Relaxed structures from a DFT study of an N vacancy near the interface of SiO2 on Si3N4

They can include metastable forms and reference structures, such as a clean host or a free molecule. Learned potentials proposed many of the starting structures, and made any amorphous part.

A periodic cell (H11N80O75Si97, charge -2, net moment 1 μB), relaxed in r2SCAN:
263
Lattice="11.3 0 0 0 11.3 0 0.0291 0.0511 25.4063" pbc="T T T"
O 8.932 5.958 0.272
N 1.789 6.472 0.32
Si 6.922 8.554 0.334
Si 3.315 9.619 0.333
O 6.345 10.074 0.265
N 10.733 7.895 0.441
O 10.371 10.702 0.365
Si 6.344 4.225 0.606
O 5.438 5.645 0.627
N 1.715 9.262 0.847
Si 9.045 2.427 0.934
N 4.246 8.186 0.858
O 10.639 2.961 0.963
Si 0.828 2.21 1.051
N 3.86 11.075 1.078
Si 3.455 3.772 1.249
N 5.074 3.27 1.425
N 7.85 3.652 1.367
Si 9.988 6.598 1.371
Si 5.585 10.903 1.396
O 2.336 2.638 1.556
N 6.432 0.955 1.873
N 11.213 5.496 1.946
Si 1.546 6.131 1.947
N 6.657 7.822 1.894
Si 10.513 11.276 1.919
N 9.098 1.007 1.984
N 0.571 1.001 2.206
N 2.797 4.977 2.304
Si 5.068 8.336 2.432
Si 1.265 9.227 2.54
Si 5.592 2.184 2.738
N 10.946 9.851 2.808
N 9.151 7.023 2.894
H 10.228 9.146 2.942
N 5.183 9.978 2.859
Si 3.755 11.006 2.88
Si 7.762 0.545 3.001
Si 7.727 4.144 3.042
Si 7.396 6.706 3.034
N 1.455 7.563 3.048
Si 10.913 4.61 3.404
H 3.67 6.783 3.517
N 2.341 10.215 3.472
N 4.269 1.275 3.578
N 6.674 2.995 3.732
N 0.856 3.462 3.7
N 9.406 3.849 3.691
N 4.415 7.426 3.737
Si 0.699 1.733 3.838
Si 2.38 4.258 3.817
H 9.717 1.844 4.095
N 10.482 1.339 4.518
Si 9.67 6.697 4.55
N 11.171 5.983 4.612
N 6.841 7.312 4.638
N 2.426 5.682 4.707
Si 1.34 6.924 4.701
N 1.951 1.157 4.896
N 3.395 3.524 4.978
Si 3.536 1.863 5.065
Si 1.886 10.73 5.079
H 7.348 2.574 5.241
N 8.484 5.516 5.192
Si 5.258 7.17 5.207
Si 9.075 3.951 5.45
N 0.331 10.407 5.669
Si 10.29 0.32 5.817
Si 3.295 4.976 5.949
N 9.284 7.761 5.861
N 8.099 2.661 5.972
Si 7.812 6.811 5.976
N 4.856 5.644 6.061
N 1.851 7.696 6.2
N 3.097 10.134 6.182
H 10.988 4.839 6.323
H 5.597 10.692 6.264
N 8.955 10.657 6.314
N 4.205 1.527 6.642
N 10.269 4.186 6.612
N 5.081 8.269 6.574
Si 3.361 8.523 6.784
Si 9.324 9.062 6.915
Si 4.344 11.114 6.883
N 10.762 0.827 7.359
N 2.259 5.155 7.356
N 7.011 6.534 7.443
Si 0.382 10.62 7.379
Si 5.804 5.242 7.457
Si 7.516 2.457 7.558
N 6.107 3.526 7.644
Si 1.823 6.782 7.728
N 7.724 9.136 7.781
Si 8.029 10.874 7.783
N 6.839 0.832 7.904
Si 6.341 8.127 7.879
N 10.796 9.261 7.957
N 1.662 0.163 8.147
Si 4.709 2.533 8.05
Si 10.303 3.732 8.227
N 0.637 3.106 8.283
N 3.17 7.669 8.308
Si 0.564 1.444 8.481
N 8.966 2.676 8.532
Si 1.986 4.037 8.623
N 4.288 10.783 8.601
N 3.32 3.096 8.863
N 4.907 5.523 8.87
N 0.593 6.944 8.944
Si 5.69 0.339 9.193
N 8.905 11.147 9.239
Si 0.282 8.604 9.316
Si 4.291 7.001 9.441
Si 2.673 10.926 9.405
N 10.24 4.838 9.547
N 5.609 8.133 9.485
H 5.253 4.956 9.636
Si 9.447 1.449 9.662
N 5.159 1.843 9.653
N 1.742 9.515 9.88
N 11.128 1.276 10.046
H 9.388 4.786 10.086
N 1.715 4.82 10.15
Si 0.249 5.725 10.184
N 6.455 10.634 10.31
Si 3.634 2.249 10.38
N 2.601 0.896 10.593
Si 8.036 11.174 10.7
N 10.915 8.708 10.895
Si 5.836 9.137 10.856
N 8.395 1.57 11.009
N 3.846 6.493 11.038
H 8.797 7.082 11.015
Si 2.919 5.004 11.34
Si 0.757 1.068 11.512
Si 1.173 9.274 11.48
N 3.699 3.473 11.679
Si 9.977 7.562 11.749
N 11.152 6.252 11.82
N 4.427 9.181 11.925
O 6.985 8.722 11.967
Si 3.732 7.638 12.316
N 0.942 10.727 12.294
N 8.634 10.751 12.275
N 2.016 8.026 12.424
Si 8.985 1.173 12.553
N 10.602 1.612 12.705
O 2.215 5.413 12.768
O 5.633 4.72 12.947
Si 1.133 6.617 12.922
Si 7.37 9.936 13.021
N 6.023 11.056 13.068
Si 4.51 3.542 13.234
N 9.61 8.176 13.315
Si 4.544 10.245 13.334
H 10.136 9.031 13.473
O 5.324 2.224 13.635
O 3.228 11.15 13.604
O 7.937 1.64 13.738
N 4.652 7.037 13.754
Si 1.645 10.797 13.824
Si 6.013 5.957 13.917
O 7.466 6.746 13.914
Si 6.422 1.131 14.002
Si 0.062 1.93 14.14
O 1.185 3.097 14.162
O 0.797 6.881 14.509
Si 8.415 7.955 14.518
O 3.589 3.796 14.598
O 0.85 0.597 14.679
N 7.531 9.432 14.672
O 1.466 9.455 14.701
N 4.803 9.527 14.919
Si 4.484 7.897 15.241
O 10.307 2.341 15.293
O 6.202 5.17 15.341
Si 2.233 3.315 15.373
Si 1.493 8.033 15.439
O 6.312 0.51 15.519
Si 6.239 10.165 15.65
O 3.008 7.608 15.812
O 9.131 7.788 15.965
O 2.435 1.915 16.238
O 1.518 4.394 16.41
O 5.587 7.396 16.356
Si 6.327 5.987 16.724
Si 10.288 2.064 16.863
O 10.479 5.793 16.851
O 0.81 8.249 16.891
O 8.786 1.606 17.174
Si 9.305 6.825 17.248
O 0.104 0.995 17.314
O 6.141 9.935 17.271
Si 1.714 0.928 17.358
Si 0.247 4.705 17.396
O 7.817 6.154 17.358
O 1.991 10.6 17.464
O 10.649 3.398 17.686
O 5.495 5.128 17.772
Si 1.245 9.276 18.082
O 4.726 2.804 18.428
Si 8.009 1.794 18.561
O 7.318 3.259 18.645
Si 5.854 10.778 18.629
O 6.869 0.703 18.688
O 2.295 1.591 18.729
O 9.685 7.551 18.67
O 4.404 0.176 18.795
Si 5.844 3.926 18.775
O 0.76 5.216 18.828
O 11.136 9.729 18.758
Si 3.848 1.657 19.163
O 2.151 8.438 19.171
Si 10.016 8.881 19.569
O 9.103 1.469 19.699
O 8.6 9.624 19.796
O 6.069 9.87 19.961
O 5.799 4.657 20.209
O 3.883 6.586 20.196
Si 0.82 5.032 20.428
Si 2.56 7.511 20.459
O 3.931 2.113 20.713
O 1.909 3.863 20.706
O 1.364 6.493 20.917
Si 7.408 9.896 20.878
O 10.679 4.604 21.093
Si 4.885 5.655 21.097
O 10.637 8.788 21.082
Si 9.016 1.029 21.254
O 7.697 0.085 21.507
Si 3.17 3.278 21.541
O 10.276 0.099 21.658
O 2.934 8.486 21.705
O 8.985 2.488 21.974
O 4.042 4.577 21.976
O 5.821 6.61 21.975
O 7.301 8.786 22.044
Si 10.885 9.99 22.183
Si 10.118 3.62 22.298
O 1.173 10.273 22.407
O 0.082 2.732 22.714
O 2.694 2.528 22.873
Si 6.866 7.45 22.881
Si 2.243 9.19 22.981
O 8.186 6.543 23.147
O 10.182 9.505 23.549
Si 1.366 3.043 23.616
O 9.58 4.47 23.557
O 1.445 4.722 23.652
O 1.307 8.116 23.765
O 3.781 6.516 24.055
O 3.309 9.742 24.078
Si 8.439 5.375 24.257
N 6.211 7.754 24.425
O 7.053 4.515 24.498
Si 2.548 5.546 24.545
O 1.19 2.09 24.889
H 8.783 2.093 24.948
O 3.324 4.257 25.124
Si 9.968 9.324 25.144
Si 4.885 6.994 25.192
Si 1.082 7.994 25.368
O 8.472 8.87 25.391

A periodic cell (H11N80O75Si97, charge +1), relaxed in HSE06:
263
Lattice="11.3 0 0 0 11.3 0 0.0291 0.0511 25.4063" pbc="T T T"
O 8.442 8.92 0.028
O 6.263 10.151 0.105
Si 6.893 8.669 0.208
N 1.803 6.448 0.349
Si 3.225 9.689 0.303
O 10.581 10.582 0.311
O 8.908 5.906 0.445
N 10.716 7.85 0.401
Si 9.667 2.176 0.634
N 4.216 8.32 0.823
O 11.092 2.913 0.925
O 5.186 5.923 0.904
N 1.694 9.223 0.882
Si 1.174 2.007 1.062
Si 6.234 4.678 1.104
N 3.766 11.113 1.095
N 8.324 3.021 1.195
Si 5.49 10.899 1.277
Si 3.492 3.822 1.368
Si 10.006 6.63 1.388
N 6.27 1.006 1.63
O 2.562 2.537 1.707
N 9.27 0.818 1.801
N 5.097 3.497 1.78
N 6.652 8.044 1.85
Si 10.649 11.112 1.877
Si 7.793 1.57 2.042
N 11.182 5.53 1.994
Si 1.525 6.133 1.972
N 0.688 0.874 2.222
N 2.707 4.96 2.351
Si 4.991 8.411 2.382
Si 7.974 3.912 2.638
Si 1.32 9.176 2.577
Si 5.531 2.12 2.739
N 11.002 9.758 2.848
N 5.198 10.04 2.804
N 9.17 7.184 2.938
Si 3.749 11.012 2.895
H 10.299 9.042 2.957
N 1.478 7.532 3.084
Si 7.527 7.512 3.13
N 7.097 2.552 3.358
Si 10.951 4.612 3.426
H 3.702 6.798 3.494
N 2.387 10.169 3.519
N 4.314 1.245 3.648
N 0.845 3.425 3.733
N 9.417 3.915 3.654
N 4.441 7.457 3.702
Si 0.692 1.69 3.827
Si 2.356 4.234 3.862
H 9.688 1.841 4.073
N 10.442 1.284 4.439
N 11.164 5.974 4.629
Si 9.666 6.682 4.596
N 2.42 5.666 4.734
Si 1.348 6.913 4.731
N 6.855 7.547 4.676
N 1.949 1.139 4.891
N 3.42 3.52 4.992
Si 3.513 1.855 5.112
N 8.374 5.579 5.101
Si 1.881 10.714 5.101
H 7.352 2.456 5.18
Si 5.235 7.239 5.207
Si 8.962 4.016 5.396
N 0.313 10.412 5.667
Si 10.271 0.307 5.776
N 8.005 2.714 5.923
N 9.303 7.754 5.895
Si 3.32 4.989 5.959
N 4.892 5.671 6.003
Si 7.815 6.866 5.997
N 1.847 7.694 6.214
N 3.055 10.142 6.242
H 10.852 4.913 6.294
N 8.911 10.668 6.266
H 5.533 10.67 6.406
N 10.134 4.262 6.584
N 5.043 8.287 6.583
N 4.165 1.532 6.681
Si 3.329 8.531 6.82
Si 9.308 9.092 6.922
Si 4.268 11.13 6.972
N 10.722 0.852 7.306
N 2.293 5.168 7.365
Si 5.785 5.265 7.445
N 6.987 6.558 7.424
Si 0.349 10.647 7.378
Si 7.448 2.482 7.533
N 6.046 3.541 7.646
Si 1.823 6.785 7.745
N 7.689 9.153 7.732
Si 7.965 10.896 7.744
N 6.776 0.864 7.9
Si 6.314 8.145 7.882
N 10.76 9.292 7.954
N 1.623 0.217 8.135
Si 4.66 2.543 8.09
N 0.573 3.168 8.224
Si 10.233 3.789 8.195
N 3.151 7.689 8.333
Si 0.522 1.505 8.402
N 8.911 2.708 8.473
Si 1.945 4.062 8.622
N 4.202 10.84 8.693
N 4.887 5.545 8.847
N 3.249 3.083 8.876
N 0.572 6.949 8.928
Si 5.649 0.368 9.233
N 8.866 11.167 9.175
Si 0.242 8.604 9.302
Si 2.579 10.975 9.432
N 10.203 4.861 9.536
Si 4.283 7.016 9.452
N 5.604 8.147 9.476
Si 9.396 1.466 9.57
H 5.24 4.975 9.606
N 5.08 1.856 9.701
N 1.685 9.55 9.858
N 11.079 1.283 9.957
H 9.348 4.842 10.072
N 1.69 4.827 10.15
Si 0.225 5.733 10.186
N 6.46 10.646 10.284
Si 3.55 2.297 10.416
N 2.394 0.996 10.659
Si 8.043 11.184 10.671
N 10.9 8.683 10.884
Si 5.86 9.144 10.856
N 8.432 1.582 10.964
N 3.847 6.488 11.033
H 8.788 7.051 11.015
Si 2.907 5.018 11.346
Si 0.635 0.864 11.367
Si 1.167 9.213 11.462
N 3.655 3.477 11.703
N 11.15 6.248 11.819
Si 9.959 7.54 11.755
O 7.051 8.75 11.917
N 4.465 9.168 11.915
N 8.7 10.767 12.221
Si 3.754 7.634 12.32
N 0.943 10.681 12.263
N 2.026 8.011 12.388
Si 9.073 1.181 12.481
N 10.779 1.598 12.585
O 2.209 5.412 12.768
O 5.59 4.739 12.933
Si 1.134 6.615 12.922
Si 7.441 9.942 12.999
N 6.087 11.06 13.023
Si 4.516 3.535 13.252
N 9.6 8.165 13.306
Si 4.614 10.239 13.318
H 10.177 8.973 13.512
O 3.263 11.115 13.508
O 5.394 2.237 13.581
O 8.027 1.651 13.652
N 4.649 7.054 13.749
Si 1.701 10.747 13.787
Si 6.501 1.147 13.946
Si 6.002 5.962 13.911
O 7.446 6.755 13.884
Si 0.105 1.881 14.132
O 1.157 3.094 14.212
O 0.825 6.888 14.5
Si 8.408 7.939 14.513
O 0.933 0.574 14.607
O 3.58 3.734 14.603
N 7.574 9.445 14.644
O 1.504 9.426 14.662
N 4.856 9.548 14.899
O 10.232 2.118 15.193
Si 4.516 7.921 15.242
O 6.193 5.166 15.32
Si 2.233 3.292 15.422
Si 1.524 8.024 15.445
O 6.396 0.533 15.458
Si 6.294 10.195 15.629
O 3.044 7.633 15.814
O 9.119 7.756 15.948
O 2.424 1.877 16.243
O 5.628 7.401 16.328
O 1.531 4.367 16.465
Si 6.332 5.974 16.709
Si 10.243 1.97 16.795
O 10.512 5.803 16.845
O 0.826 8.245 16.875
O 8.767 1.512 17.19
Si 9.302 6.795 17.231
O 6.181 9.972 17.243
O 0.103 0.966 17.276
O 7.825 6.108 17.328
Si 1.707 0.897 17.373
Si 0.207 4.658 17.398
O 10.566 3.364 17.499
O 1.983 10.575 17.483
O 5.483 5.128 17.749
Si 1.234 9.251 18.092
O 4.709 2.788 18.378
Si 7.99 1.784 18.566
O 7.297 3.247 18.585
Si 5.859 10.765 18.626
O 6.858 0.694 18.747
O 2.29 1.566 18.731
Si 5.824 3.907 18.731
O 9.658 7.522 18.651
O 11.114 9.696 18.739
O 4.404 0.153 18.763
O 0.583 5.052 18.906
Si 3.854 1.635 19.127
O 2.114 8.393 19.184
Si 9.993 8.845 19.54
O 9.056 1.522 19.745
O 8.584 9.583 19.795
O 6.058 9.83 19.945
O 5.768 4.619 20.177
O 3.868 6.565 20.215
Si 0.756 4.952 20.501
Si 2.525 7.46 20.461
O 3.95 2.101 20.671
O 1.855 3.793 20.744
O 1.34 6.423 20.907
Si 7.39 9.841 20.869
O 10.624 8.742 21.049
Si 4.863 5.603 21.078
Si 8.983 0.993 21.267
O 10.682 4.539 21.32
Si 3.162 3.23 21.506
O 7.689 11.316 21.526
O 10.258 0.065 21.622
O 2.887 8.438 21.716
O 4.013 4.537 21.96
O 5.815 6.513 22
O 7.288 8.7 22.028
O 8.99 2.401 22.082
Si 10.85 9.953 22.126
O 1.125 10.248 22.39
Si 10.08 3.542 22.484
O 2.707 2.441 22.819
Si 6.844 7.381 22.872
O 11.322 2.671 23.02
Si 2.198 9.183 22.957
O 8.121 6.462 23.294
O 10.125 9.452 23.487
Si 1.452 2.911 23.682
O 9.396 4.328 23.744
O 1.512 4.585 23.781
O 1.292 8.116 23.788
O 3.758 6.497 24.077
O 3.234 9.788 24.067
Si 8.346 5.335 24.445
N 6.173 7.756 24.421
Si 2.587 5.477 24.608
H 9.619 1.717 24.678
O 1.556 1.868 24.921
O 6.939 4.698 24.992
Si 9.991 9.287 25.074
O 3.432 4.245 25.233
Si 4.793 7.102 25.19
Si 1.086 7.96 25.372

A periodic cell (H11N80O75Si97, net moment 1 μB), relaxed in HSE06:
263
Lattice="11.3 0 0 0 11.3 0 0.0291 0.0511 25.4063" pbc="T T T"
O 8.436 8.964 -0.002
O 6.248 10.168 0.081
Si 6.894 8.687 0.242
Si 3.24 9.687 0.321
O 10.6 10.597 0.315
N 1.796 6.457 0.356
N 10.71 7.867 0.407
O 8.927 5.923 0.451
Si 9.678 2.175 0.644
N 4.222 8.318 0.83
O 11.105 2.917 0.918
O 5.181 5.922 0.913
N 1.703 9.229 0.89
Si 1.186 2.017 1.072
Si 6.255 4.7 1.138
N 3.772 11.117 1.106
N 8.338 3.018 1.197
Si 5.501 10.901 1.281
Si 3.5 3.836 1.383
Si 9.98 6.671 1.44
N 6.279 1.011 1.633
O 2.571 2.548 1.72
N 9.282 0.821 1.806
N 5.101 3.506 1.789
N 6.682 8.059 1.852
Si 10.659 11.117 1.888
N 11.175 5.543 2.003
Si 1.512 6.141 1.98
Si 7.804 1.574 2.051
N 0.697 0.886 2.229
N 2.702 4.972 2.358
Si 5.043 8.393 2.377
Si 7.969 3.928 2.629
Si 1.329 9.183 2.586
Si 5.54 2.126 2.74
N 5.208 10.038 2.804
N 9.194 7.249 2.941
N 11.021 9.773 2.859
Si 3.765 11.008 2.904
H 10.313 9.063 2.997
N 1.474 7.54 3.093
Si 7.706 8.187 3.227
N 7.105 2.556 3.361
Si 10.942 4.63 3.436
H 3.701 6.829 3.515
N 2.395 10.179 3.53
N 4.325 1.249 3.657
N 0.841 3.439 3.739
N 9.409 3.928 3.659
N 4.447 7.481 3.709
Si 0.696 1.706 3.829
Si 2.349 4.248 3.869
H 9.703 1.893 4.098
N 10.444 1.304 4.441
Si 9.633 6.702 4.546
N 11.141 5.981 4.641
N 2.404 5.677 4.744
Si 1.323 6.918 4.736
N 6.877 7.679 4.713
N 1.953 1.157 4.896
N 3.426 3.538 4.994
Si 3.52 1.872 5.108
N 8.342 5.606 5.09
Si 1.883 10.731 5.101
H 7.361 2.464 5.173
Si 5.28 7.289 5.188
Si 8.938 4.059 5.394
N 0.314 10.435 5.672
Si 10.27 0.325 5.773
N 8.005 2.732 5.923
N 9.32 7.764 5.888
Si 3.335 5.016 5.952
N 4.901 5.704 5.997
Si 7.799 6.916 5.964
N 1.839 7.707 6.22
H 10.799 4.98 6.297
N 3.047 10.158 6.254
N 8.915 10.687 6.274
H 5.534 10.688 6.408
N 10.11 4.298 6.59
N 5.031 8.304 6.602
N 4.165 1.548 6.686
Si 3.326 8.541 6.82
Si 9.306 9.098 6.906
Si 4.267 11.144 6.972
N 10.718 0.873 7.309
N 2.306 5.188 7.37
Si 5.795 5.297 7.431
N 6.997 6.583 7.419
Si 0.347 10.668 7.379
Si 7.446 2.502 7.527
N 6.046 3.564 7.649
Si 1.822 6.8 7.744
N 7.694 9.173 7.745
Si 7.973 10.909 7.745
N 6.782 0.88 7.906
Si 6.315 8.161 7.871
N 10.76 9.313 7.958
N 1.618 0.241 8.143
Si 4.662 2.566 8.086
N 0.569 3.192 8.223
Si 10.227 3.814 8.19
N 3.141 7.709 8.344
Si 0.518 1.528 8.398
N 8.907 2.729 8.476
Si 1.947 4.081 8.616
N 4.203 10.863 8.699
N 4.894 5.566 8.842
N 3.248 3.098 8.879
N 0.571 6.965 8.936
Si 5.652 0.389 9.23
N 8.869 11.19 9.182
Si 0.242 8.622 9.298
Si 4.286 7.035 9.443
Si 2.581 10.995 9.43
N 10.207 4.87 9.547
N 5.605 8.167 9.477
Si 9.396 1.49 9.57
H 5.261 5.003 9.599
N 5.083 1.877 9.704
N 1.685 9.572 9.862
N 11.081 1.311 9.961
H 9.337 4.889 10.057
N 1.691 4.84 10.153
Si 0.227 5.748 10.186
N 6.459 10.671 10.295
Si 3.553 2.314 10.413
N 2.398 1.013 10.668
Si 8.044 11.208 10.671
Si 5.863 9.162 10.85
N 10.902 8.701 10.887
N 8.434 1.605 10.97
N 3.852 6.505 11.032
H 8.792 7.066 11.022
Si 2.91 5.037 11.341
Si 0.641 0.884 11.362
Si 1.168 9.233 11.46
N 3.658 3.494 11.707
N 11.155 6.265 11.824
Si 9.966 7.557 11.755
O 7.051 8.769 11.921
N 4.471 9.185 11.92
N 8.701 10.788 12.225
Si 3.758 7.651 12.315
N 0.942 10.698 12.267
N 2.031 8.032 12.393
Si 9.076 1.2 12.482
N 10.782 1.615 12.59
O 2.216 5.432 12.769
O 5.598 4.755 12.937
Si 1.14 6.633 12.921
Si 7.443 9.961 12.998
N 6.088 11.079 13.032
Si 4.518 3.553 13.25
N 9.607 8.184 13.307
Si 4.617 10.254 13.319
H 10.175 9.001 13.504
O 3.266 11.128 13.517
O 5.397 2.257 13.59
O 8.031 1.669 13.659
N 4.656 7.071 13.751
Si 1.702 10.762 13.786
Si 6.505 1.166 13.95
Si 6.008 5.98 13.911
O 7.454 6.773 13.888
Si 0.109 1.896 14.133
O 1.159 3.111 14.22
O 0.831 6.903 14.503
Si 8.415 7.96 14.513
O 0.94 0.592 14.612
O 3.584 3.753 14.606
N 7.579 9.463 14.646
O 1.503 9.446 14.67
N 4.861 9.565 14.903
O 10.239 2.132 15.2
Si 4.523 7.937 15.241
O 6.202 5.184 15.32
Si 2.238 3.309 15.425
Si 1.53 8.04 15.446
O 6.401 0.552 15.464
Si 6.3 10.213 15.631
O 3.05 7.651 15.814
O 9.126 7.773 15.949
O 2.431 1.895 16.248
O 5.631 7.415 16.332
O 1.538 4.384 16.471
Si 6.34 5.99 16.71
Si 10.252 1.985 16.8
O 10.517 5.818 16.847
O 0.837 8.257 16.881
O 8.776 1.529 17.197
Si 9.309 6.814 17.234
O 6.189 9.989 17.246
O 0.112 0.983 17.282
O 7.832 6.127 17.33
Si 1.717 0.911 17.377
Si 0.214 4.675 17.406
O 10.574 3.38 17.503
O 1.991 10.588 17.487
O 5.493 5.139 17.748
Si 1.244 9.263 18.099
O 4.721 2.802 18.384
Si 8.001 1.8 18.575
O 7.308 3.264 18.592
Si 5.872 10.779 18.633
O 6.866 0.713 18.747
O 2.303 1.58 18.733
Si 5.835 3.924 18.739
O 9.669 7.538 18.653
O 11.122 9.709 18.74
O 4.416 0.168 18.768
O 0.586 5.069 18.913
Si 3.866 1.65 19.135
O 2.124 8.407 19.191
Si 10.004 8.86 19.549
O 9.068 1.533 19.749
O 8.592 9.593 19.798
O 6.072 9.846 19.95
O 5.779 4.642 20.179
O 3.876 6.579 20.22
Si 0.764 4.965 20.51
Si 2.535 7.475 20.474
O 3.961 2.117 20.676
O 1.872 3.811 20.735
O 1.346 6.438 20.909
Si 7.403 9.85 20.882
Si 4.877 5.624 21.09
O 10.638 8.755 21.053
Si 9.001 1.005 21.275
O 10.694 4.548 21.326
Si 3.171 3.247 21.513
O 7.704 11.329 21.528
O 10.277 0.074 21.614
O 2.896 8.45 21.727
O 4.028 4.549 21.961
O 5.828 6.536 22.002
O 7.3 8.709 22.033
O 9.008 2.413 22.084
Si 10.868 9.965 22.138
O 1.144 10.258 22.387
Si 10.091 3.558 22.503
O 2.71 2.455 22.818
Si 6.854 7.395 22.898
O 0.037 2.687 23.027
Si 2.209 9.193 22.976
O 8.13 6.469 23.299
O 10.143 9.474 23.493
Si 1.466 2.93 23.697
O 9.399 4.343 23.748
O 1.526 4.604 23.772
O 1.295 8.129 23.797
O 3.766 6.503 24.087
O 3.243 9.798 24.079
N 6.181 7.768 24.433
Si 8.354 5.353 24.47
Si 2.591 5.493 24.625
H 9.634 1.718 24.685
O 1.578 1.883 24.927
O 6.947 4.716 25.009
Si 9.995 9.304 25.085
O 3.42 4.248 25.243
Si 4.807 7.106 25.204
Si 1.078 7.971 25.385
